Relaxed crystal structures

Nb3W (Pm-3n), relaxed in r2SCAN:
{"group": "Pm-3n", "cell": {"a": 5.218}, "sites": [["Nb", "6c", 0.25, 0, 0.5], ["W", "2a", 0, 0, 0]]}

TaNb3 (Pm-3n), relaxed in r2SCAN:
{"group": "Pm-3n", "cell": {"a": 5.291}, "sites": [["Nb", "6c", 0.25, 0, 0.5], ["Ta", "2a", 0, 0, 0]]}
